Relaxed surfaces of Ca3PtP2 (Pnma)

Miller indices refer to the conventional cell with roughly a = 11.3 Å, b = 4.2 Å, c = 11.5 Å. A slab's termination, or an adsorbate's site, needn't be the most stable one. Unless it was free, the lattice is the bulk crystal's, which may come from another functional.

A (101) slab (24 Ca, 16 P and 8 Pt atoms), relaxed in r2SCAN:
48
Lattice="4.2315 0 0 0 16.0501 0 0 0 30.7862" pbc="T T F"
Ca 1.058 11.077 7.553
Ca 3.174 14.802 8.148
Ca 1.058 7.488 8.848
P 3.174 9.597 8.936
Pt 3.174 12.087 9.226
P 3.174 1.261 9.341
P 1.058 13.379 9.524
Ca 1.058 3.407 9.762
P 3.174 5.677 10.016
Ca 1.058 10.642 10.838
Ca 1.058 0.074 10.865
Pt 1.058 6.105 11.274
Pt 3.174 1.979 11.601
Ca 3.174 13.396 11.867
Ca 3.174 7.917 12.112
P 1.058 2.399 12.842
Ca 3.174 4.616 12.776
P 3.174 10.702 13.07
Pt 1.058 11.972 13.447
P 1.058 6.634 13.743
P 1.058 14.463 13.803
Ca 3.174 0.519 14.012
Ca 1.058 9.441 14.885
Ca 3.174 12.854 15.19
Ca 1.058 3.196 15.596
Ca 3.174 6.609 15.901
Ca 1.058 15.531 16.774
P 3.174 1.587 16.983
P 3.174 9.417 17.043
Pt 3.174 4.078 17.339
P 1.058 5.349 17.716
P 3.174 13.651 17.944
Ca 1.058 11.434 18.011
Ca 1.058 8.133 18.674
Ca 1.058 2.654 18.919
Pt 1.058 14.071 19.186
Pt 3.174 9.945 19.512
Ca 3.174 5.408 19.949
Ca 3.174 15.976 19.921
P 1.058 10.373 20.771
Ca 3.174 12.643 21.024
P 3.174 2.671 21.262
P 1.058 14.789 21.445
Pt 1.058 3.963 21.56
P 1.058 6.453 21.85
Ca 3.174 8.563 21.939
Ca 1.058 1.248 22.638
Ca 3.174 4.973 23.233

A (102) slab (36 Ca, 24 P and 12 Pt atoms), relaxed in r2SCAN:
72
Lattice="4.2315 0 0 0 25.287 0 0 0 30.1192" pbc="T T F"
Ca 3.174 21.722 7.686
P 3.174 13.97 8.43
Ca 3.174 -0.001 8.451
Ca 3.174 6.773 8.538
Ca 1.058 11.681 8.7
Ca 1.058 3.094 8.896
P 3.174 9.509 8.921
P 1.058 23.374 8.958
Pt 1.058 14.68 9.215
Ca 3.174 16.733 9.369
Pt 1.058 20.663 9.416
P 3.174 19.608 9.542
P 1.058 5.774 10.245
Pt 3.174 4.472 10.337
P 3.174 1.96 10.698
Ca 1.058 8.82 10.74
Pt 3.174 10.851 10.878
Ca 3.174 22.181 10.874
Ca 3.174 13.711 11.234
P 1.058 15.918 11.379
Ca 1.058 25.265 11.442
Ca 1.058 18.87 11.642
P 1.058 11.584 11.97
Ca 1.058 3.528 12.288
Ca 3.174 6.468 12.496
P 3.174 23.888 13.187
Ca 3.174 16.502 13.497
Ca 3.174 10.14 13.598
P 3.174 19.558 13.662
Ca 1.058 21.74 13.943
P 1.058 8.047 13.996
Ca 1.058 13.16 14.332
Pt 1.058 24.675 14.254
Pt 1.058 5.551 14.431
P 3.174 4.242 14.47
Ca 3.174 1.341 14.554
P 1.058 15.891 15.649
Ca 1.058 18.792 15.565
Pt 3.174 14.582 15.689
Ca 3.174 6.973 15.788
Pt 3.174 20.745 15.866
P 3.174 12.086 16.123
Ca 3.174 23.68 16.176
P 1.058 0.575 16.457
Ca 1.058 9.993 16.522
Ca 1.058 3.631 16.622
P 1.058 21.532 16.932
Ca 1.058 13.665 17.623
Ca 3.174 16.604 17.831
P 3.174 8.549 18.15
Ca 3.174 1.263 18.477
P 3.174 4.215 18.74
Ca 3.174 20.155 18.677
Ca 1.058 6.422 18.886
Pt 1.058 9.282 19.241
Ca 1.058 23.239 19.245
Ca 3.174 11.313 19.379
P 1.058 18.173 19.421
Pt 1.058 15.661 19.782
P 3.174 14.359 19.874
P 1.058 0.525 20.577
Pt 3.174 24.757 20.703
Ca 1.058 3.4 20.75
Pt 3.174 5.453 20.904
P 1.058 10.624 21.198
Ca 3.174 17.039 21.223
P 3.174 22.046 21.161
Ca 3.174 8.452 21.419
Ca 1.058 13.36 21.581
P 1.058 6.163 21.689
Ca 1.058 20.134 21.668
Ca 1.058 23.698 22.433

A (013) slab (48 Ca, 32 P and 16 Pt atoms), relaxed in r2SCAN:
96
Lattice="11.2817 0 0 0 17.0728 0 0 0 24.7441" pbc="T T F"
Ca 8.884 8.103 7.092
Ca 8.039 16.64 7.092
P 9.192 5.341 7.647
P 7.731 13.877 7.647
P 5.995 8.43 7.752
P 10.928 16.966 7.752
Ca 4.561 5.587 7.895
Ca 1.08 14.124 7.895
Pt 4.255 2.676 7.988
Ca 10.627 2.833 7.978
Pt 1.386 11.212 7.988
Ca 6.296 11.37 7.978
P 5.567 0.751 8.427
P 0.074 9.287 8.427
Ca 2.224 0.896 8.537
Ca 0.499 6.299 8.514
Pt 7.185 6.392 8.53
Ca 3.417 9.432 8.537
Ca 5.142 14.835 8.514
Pt 9.738 14.928 8.53
Ca 7.151 3.311 8.565
P 2.255 3.945 8.638
Ca 9.771 11.847 8.565
P 3.386 12.482 8.638
Pt 1.382 8.38 10.342
Pt 4.259 16.917 10.342
P 9.214 2.454 10.548
P 5.912 5.316 10.473
Ca 8.927 5.378 10.54
P 7.708 10.991 10.548
Ca 7.995 13.914 10.54
P 11.01 13.853 10.473
Ca 6.322 8.329 10.652
Ca 10.601 16.865 10.652
Ca 4.285 2.786 10.753
Ca 1.356 11.322 10.753
Ca 7.061 0.341 11.239
Ca 9.862 8.877 11.239
Ca 0.661 3.278 11.299
Ca 3.276 6.336 11.294
Ca 4.98 11.814 11.299
Ca 2.365 14.873 11.294
P 0.245 6.383 11.436
P 5.396 14.92 11.436
P 2.196 0.737 11.51
Pt 7.092 3.333 11.504
P 3.445 9.274 11.51
Pt 9.83 11.869 11.504
Pt 1.451 5.203 13.24
P 7.836 7.799 13.234
Pt 4.19 13.74 13.24
P 9.086 16.336 13.234
P 5.886 2.153 13.308
P 11.036 10.69 13.308
Ca 6.302 5.258 13.445
Ca 10.621 13.795 13.445
Ca 8.917 2.2 13.45
Ca 1.42 8.196 13.505
Ca 8.005 10.737 13.45
Ca 4.221 16.732 13.505
Ca 9.926 5.75 13.991
Ca 6.997 14.287 13.991
Ca 0.681 0.208 14.092
Ca 4.96 8.744 14.092
Ca 3.286 3.159 14.204
P 3.574 6.082 14.196
Ca 2.355 11.695 14.204
P 2.067 14.618 14.196
P 0.271 3.22 14.271
P 5.369 11.757 14.271
Pt 7.023 0.156 14.402
Pt 9.9 8.693 14.402
P 7.896 4.591 16.106
P 9.027 13.128 16.106
Pt 1.544 2.144 16.215
Ca 6.14 2.237 16.23
Ca 1.51 5.226 16.179
Ca 7.865 7.64 16.207
Pt 4.097 10.681 16.215
Ca 10.783 10.774 16.23
Ca 4.13 13.762 16.179
Ca 9.057 16.177 16.207
P 11.207 7.785 16.317
P 5.715 16.322 16.317
Ca 10.201 2.949 16.85
Ca 4.986 5.703 16.767
Pt 9.895 5.86 16.756
Ca 6.721 11.486 16.85
Ca 0.655 14.239 16.767
Pt 7.027 14.397 16.756
P 0.354 0.107 16.992
P 5.287 8.643 16.992
P 3.551 3.196 17.097
P 2.09 11.732 17.097
Ca 3.243 0.433 17.652
Ca 2.398 8.97 17.652

A (201) slab (36 Ca, 24 P and 12 Pt atoms), relaxed in r2SCAN with the first 31 atoms held:
72
Lattice="4.2315 0 0 0 25.4676 0 0 0 29.7648" pbc="T T F"
P 1.058 6.768 12.139
Ca 1.058 16.941 12.14
Ca 3.174 13.875 12.567
Ca 1.058 20.274 12.632
Ca 1.058 2.992 12.741
P 3.174 10.904 12.764
Ca 1.058 24.519 12.788
P 3.174 22.387 13.382
P 3.174 1.064 13.48
Pt 3.174 18.319 13.539
Pt 1.058 11.967 13.569
Ca 1.058 9.137 14.096
Ca 3.174 6.096 14.158
Pt 3.174 3.265 14.685
Pt 1.058 22.381 14.716
P 1.058 14.169 14.775
P 1.058 18.313 14.872
P 1.058 4.328 15.49
Ca 3.174 12.241 15.513
Ca 3.174 16.181 15.467
Ca 3.174 20.426 15.622
Ca 1.058 1.358 15.687
P 3.174 8.464 16.115
Ca 3.174 23.759 16.114
Ca 1.058 6.706 17.198
P 1.058 22.001 17.196
Ca 3.174 3.64 17.624
Ca 1.058 10.039 17.69
P 3.174 0.669 17.821
Ca 1.058 14.284 17.845
Ca 1.058 18.225 17.798
Ca 1.058 5.161 7.654
Ca 1.058 13.069 7.711
Ca 3.174 24.028 7.737
Ca 1.058 9.253 7.757
P 3.174 21.197 7.891
P 3.174 7.164 8.254
P 3.174 11.186 8.5
Pt 1.058 22.197 8.53
Pt 3.174 3.131 8.768
Ca 1.058 19.423 8.886
Ca 3.174 16.202 9.24
Pt 3.174 13.385 9.638
P 1.058 3.155 9.684
Pt 1.058 7.183 9.68
P 1.058 24.429 9.782
Ca 3.174 0.873 10.411
P 1.058 14.545 10.378
Ca 3.174 22.434 10.531
Ca 3.174 5.305 10.598
Ca 1.058 11.544 10.682
Ca 3.174 8.581 11.028
P 3.174 18.591 11.024
P 3.174 12.17 18.384
Pt 1.058 1.731 18.634
Pt 3.174 8.004 18.626
P 3.174 16.344 18.649
Ca 3.174 21.39 19.173
Ca 1.058 24.377 19.184
Pt 1.058 12.078 19.685
Pt 3.174 18.59 19.792
P 1.058 3.791 19.916
P 1.058 7.924 19.902
Ca 3.174 5.835 20.514
P 1.058 19.687 20.487
Ca 3.174 1.768 20.596
Ca 1.058 16.829 20.758
Ca 3.174 9.984 20.917
P 3.174 23.674 21.055
Ca 3.174 13.407 21.333
P 1.058 11.735 22.006
Ca 1.058 22.168 22.011

A (201) slab (36 Ca, 24 P and 12 Pt atoms), relaxed in r2SCAN with the first 31 atoms held:
72
Lattice="4.2315 0 0 0 25.4676 0 0 0 29.7648" pbc="T T F"
P 1.058 6.768 12.139
Ca 1.058 16.941 12.14
Ca 3.174 13.875 12.567
Ca 1.058 20.274 12.632
Ca 1.058 2.992 12.741
P 3.174 10.904 12.764
Ca 1.058 24.519 12.788
P 3.174 22.387 13.382
P 3.174 1.064 13.48
Pt 3.174 18.319 13.539
Pt 1.058 11.967 13.569
Ca 1.058 9.137 14.096
Ca 3.174 6.096 14.158
Pt 3.174 3.265 14.685
Pt 1.058 22.381 14.716
P 1.058 14.169 14.775
P 1.058 18.313 14.872
P 1.058 4.328 15.49
Ca 3.174 12.241 15.513
Ca 3.174 16.181 15.467
Ca 3.174 20.426 15.622
Ca 1.058 1.358 15.687
P 3.174 8.464 16.115
Ca 3.174 23.759 16.114
Ca 1.058 6.706 17.198
P 1.058 22.001 17.196
Ca 3.174 3.64 17.624
Ca 1.058 10.039 17.69
P 3.174 0.669 17.821
Ca 1.058 14.284 17.845
Ca 1.058 18.225 17.798
Ca 1.058 5.152 7.664
Ca 1.058 13.077 7.707
Ca 3.174 24.04 7.735
Ca 1.058 9.253 7.756
P 3.174 21.208 7.891
P 3.174 7.162 8.254
P 3.174 11.189 8.498
Pt 1.058 22.195 8.509
Pt 3.174 3.128 8.784
Ca 1.058 19.418 8.892
Ca 3.174 16.201 9.227
Pt 3.174 13.385 9.632
P 1.058 3.142 9.676
Pt 1.058 7.181 9.681
P 1.058 24.419 9.777
Ca 3.174 0.872 10.411
P 1.058 14.544 10.391
Ca 3.174 22.437 10.527
Ca 3.174 5.306 10.6
Ca 1.058 11.548 10.678
Ca 3.174 8.584 11.023
P 3.174 18.596 11.029
P 3.174 12.169 18.367
Pt 1.058 1.738 18.632
Pt 3.174 8.017 18.634
P 3.174 16.313 18.693
Ca 3.174 21.399 19.17
Ca 1.058 24.385 19.186
Pt 1.058 12.075 19.67
Pt 3.174 18.604 19.79
P 1.058 3.815 19.9
P 1.058 7.958 19.905
Ca 3.174 5.851 20.512
P 1.058 19.699 20.466
Ca 3.174 1.795 20.587
Ca 1.058 16.865 20.747
Ca 3.174 10.018 20.929
P 3.174 23.676 21.056
Ca 3.174 13.469 21.211
P 1.058 11.815 21.998
Ca 1.058 22.168 22.005
